Relaxed crystal structures

Sr11MgV24O72 (Pm), relaxed in r2SCAN:
{"group": "Pm", "cell": {"a": 9.737, "b": 10.906, "c": 12.582, "beta": 90.15}, "sites": [["Sr", "1a", 0, 0, 0], ["Sr", "1a", 0.4974, 0, 0.2647], ["Sr", "1b", 0.736, 0.5, 0.7642], ["Sr", "2c", 0.0013, 0.3333, 0.0013], ["Sr", "2c", 0.2315, 0.173, 0.5006], ["Sr", "2c", 0.4954, 0.3348, 0.264], ["Sr", "2c", 0.7312, 0.1666, 0.7624], ["Mg", "1b", 0.2947, 0.5, 0.4891], ["V", "1a", 0.1093, 0, 0.2933], ["V", "1a", 0.3672, 0, 0.7404], ["V", "1a", 0.6069, 0, 0.9736], ["V", "1a", 0.8665, 0, 0.511], ["V", "1b", 0.1205, 0.5, 0.7822], ["V", "1b", 0.362, 0.5, 0.0135], ["V", "1b", 0.627, 0.5, 0.4744], ["V", "1b", 0.8591, 0.5, 0.249], ["V", "2c", 0.1053, 0.3371, 0.2993], ["V", "2c", 0.1222, 0.1669, 0.7847], ["V", "2c", 0.3635, 0.1669, 0.0144], ["V", "2c", 0.3655, 0.3378, 0.739], ["V", "2c", 0.6075, 0.3336, 0.975], ["V", "2c", 0.6191, 0.1667, 0.4733], ["V", "2c", 0.8623, 0.1664, 0.2524], ["V", "2c", 0.8656, 0.3326, 0.513], ["O", "1a", 0.0344, 0, 0.4904], ["O", "1a", 0.1458, 0, 0.1689], ["O", "1a", 0.1787, 0, 0.8084], ["O", "1a", 0.2596, 0, 0.3604], ["O", "1a", 0.3434, 0, 0.6112], ["O", "1a", 0.3985, 0, 0.9783], ["O", "1a", 0.5334, 0, 0.7708], ["O", "1a", 0.6458, 0, 0.0973], ["O", "1a", 0.6645, 0, 0.4491], ["O", "1a", 0.7566, 0, 0.9055], ["O", "1a", 0.8357, 0, 0.6397], ["O", "1a", 0.9002, 0, 0.2915], ["O", "1b", 0.0426, 0.5, 0.3151], ["O", "1b", 0.0819, 0.5, 0.6593], ["O", "1b", 0.1939, 0.5, 0.9922], ["O", "1b", 0.3286, 0.5, 0.7854], ["O", "1b", 0.3918, 0.5, 0.1422], ["O", "1b", 0.4727, 0.5, 0.4089], ["O", "1b", 0.5582, 0.5, 0.9499], ["O", "1b", 0.5911, 0.5, 0.5981], ["O", "1b", 0.691, 0.5, 0.2751], ["O", "1b", 0.8315, 0.5, 0.4774], ["O", "1b", 0.8881, 0.5, 0.1201], ["O", "1b", 0.9732, 0.5, 0.8547], ["O", "2c", 0.0305, 0.3275, 0.4875], ["O", "2c", 0.0623, 0.1685, 0.3181], ["O", "2c", 0.0773, 0.1648, 0.6623], ["O", "2c", 0.149, 0.3362, 0.176], ["O", "2c", 0.1738, 0.3331, 0.8065], ["O", "2c", 0.1963, 0.1678, 0.9877], ["O", "2c", 0.2526, 0.3575, 0.3724], ["O", "2c", 0.3304, 0.1697, 0.7691], ["O", "2c", 0.3371, 0.3571, 0.6088], ["O", "2c", 0.3894, 0.1672, 0.1436], ["O", "2c", 0.3994, 0.3336, 0.9779], ["O", "2c", 0.4693, 0.1714, 0.4041], ["O", "2c", 0.5315, 0.3373, 0.767], ["O", "2c", 0.5551, 0.1669, 0.949], ["O", "2c", 0.5798, 0.169, 0.597], ["O", "2c", 0.6467, 0.3325, 0.0987], ["O", "2c", 0.6719, 0.3333, 0.4487], ["O", "2c", 0.6938, 0.1651, 0.2716], ["O", "2c", 0.7567, 0.3317, 0.9061], ["O", "2c", 0.8268, 0.165, 0.4738], ["O", "2c", 0.8387, 0.3309, 0.6424], ["O", "2c", 0.8941, 0.165, 0.1239], ["O", "2c", 0.8957, 0.3323, 0.2868], ["O", "2c", 0.9751, 0.1659, 0.8564]]}

Sr11CdV24O72 (Pm), relaxed in r2SCAN:
{"group": "Pm", "cell": {"a": 9.707, "b": 10.914, "c": 12.611, "beta": 90.2}, "sites": [["Sr", "1a", 0, 0, 0], ["Sr", "1a", 0.4988, 0, 0.7352], ["Sr", "1b", 0.7341, 0.5, 0.2351], ["Sr", "2c", 0.0013, 0.334, 0.0006], ["Sr", "2c", 0.2327, 0.1709, 0.5009], ["Sr", "2c", 0.4956, 0.3346, 0.7337], ["Sr", "2c", 0.7344, 0.167, 0.2367], ["Cd", "1b", 0.2488, 0.5, 0.4991], ["V", "1a", 0.1087, 0, 0.7086], ["V", "1a", 0.3702, 0, 0.2544], ["V", "1a", 0.6088, 0, 0.0256], ["V", "1a", 0.8684, 0, 0.4883], ["V", "1b", 0.1272, 0.5, 0.2194], ["V", "1b", 0.3624, 0.5, 0.9863], ["V", "1b", 0.6221, 0.5, 0.5233], ["V", "1b", 0.8588, 0.5, 0.7503], ["V", "2c", 0.1056, 0.3357, 0.7063], ["V", "2c", 0.1246, 0.1668, 0.2134], ["V", "2c", 0.3636, 0.1668, 0.9856], ["V", "2c", 0.3707, 0.3346, 0.2545], ["V", "2c", 0.6088, 0.3335, 0.0244], ["V", "2c", 0.6221, 0.1669, 0.5255], ["V", "2c", 0.8623, 0.1666, 0.7484], ["V", "2c", 0.8685, 0.3342, 0.4874], ["O", "1a", 0.037, 0, 0.5113], ["O", "1a", 0.1459, 0, 0.8327], ["O", "1a", 0.1766, 0, 0.1895], ["O", "1a", 0.2596, 0, 0.6421], ["O", "1a", 0.3434, 0, 0.3829], ["O", "1a", 0.3996, 0, 0.022], ["O", "1a", 0.5377, 0, 0.2277], ["O", "1a", 0.6475, 0, 0.9022], ["O", "1a", 0.6712, 0, 0.5499], ["O", "1a", 0.7593, 0, 0.094], ["O", "1a", 0.8398, 0, 0.3596], ["O", "1a", 0.8993, 0, 0.7106], ["O", "1b", 0.0479, 0.5, 0.6884], ["O", "1b", 0.1002, 0.5, 0.3457], ["O", "1b", 0.1939, 0.5, 0.0095], ["O", "1b", 0.3344, 0.5, 0.2143], ["O", "1b", 0.3902, 0.5, 0.8579], ["O", "1b", 0.4678, 0.5, 0.5867], ["O", "1b", 0.5587, 0.5, 0.0491], ["O", "1b", 0.589, 0.5, 0.3991], ["O", "1b", 0.6901, 0.5, 0.724], ["O", "1b", 0.8312, 0.5, 0.5236], ["O", "1b", 0.8876, 0.5, 0.879], ["O", "1b", 0.9761, 0.5, 0.1522], ["O", "2c", 0.0361, 0.3347, 0.5124], ["O", "2c", 0.0598, 0.1679, 0.6843], ["O", "2c", 0.0831, 0.1661, 0.3363], ["O", "2c", 0.1467, 0.334, 0.8298], ["O", "2c", 0.1762, 0.3339, 0.1914], ["O", "2c", 0.1957, 0.1674, 0.0113], ["O", "2c", 0.2554, 0.347, 0.6364], ["O", "2c", 0.3335, 0.1677, 0.2204], ["O", "2c", 0.3429, 0.3428, 0.3837], ["O", "2c", 0.3899, 0.1672, 0.8569], ["O", "2c", 0.3996, 0.3335, 0.0225], ["O", "2c", 0.4714, 0.1683, 0.5933], ["O", "2c", 0.5381, 0.3339, 0.228], ["O", "2c", 0.5578, 0.1668, 0.0495], ["O", "2c", 0.5838, 0.1671, 0.4017], ["O", "2c", 0.6456, 0.333, 0.9007], ["O", "2c", 0.6719, 0.3335, 0.5492], ["O", "2c", 0.6935, 0.166, 0.7266], ["O", "2c", 0.7598, 0.3333, 0.0922], ["O", "2c", 0.8314, 0.1667, 0.5246], ["O", "2c", 0.842, 0.3337, 0.3584], ["O", "2c", 0.8928, 0.1664, 0.8769], ["O", "2c", 0.8958, 0.3329, 0.7127], ["O", "2c", 0.9754, 0.1671, 0.1434]]}
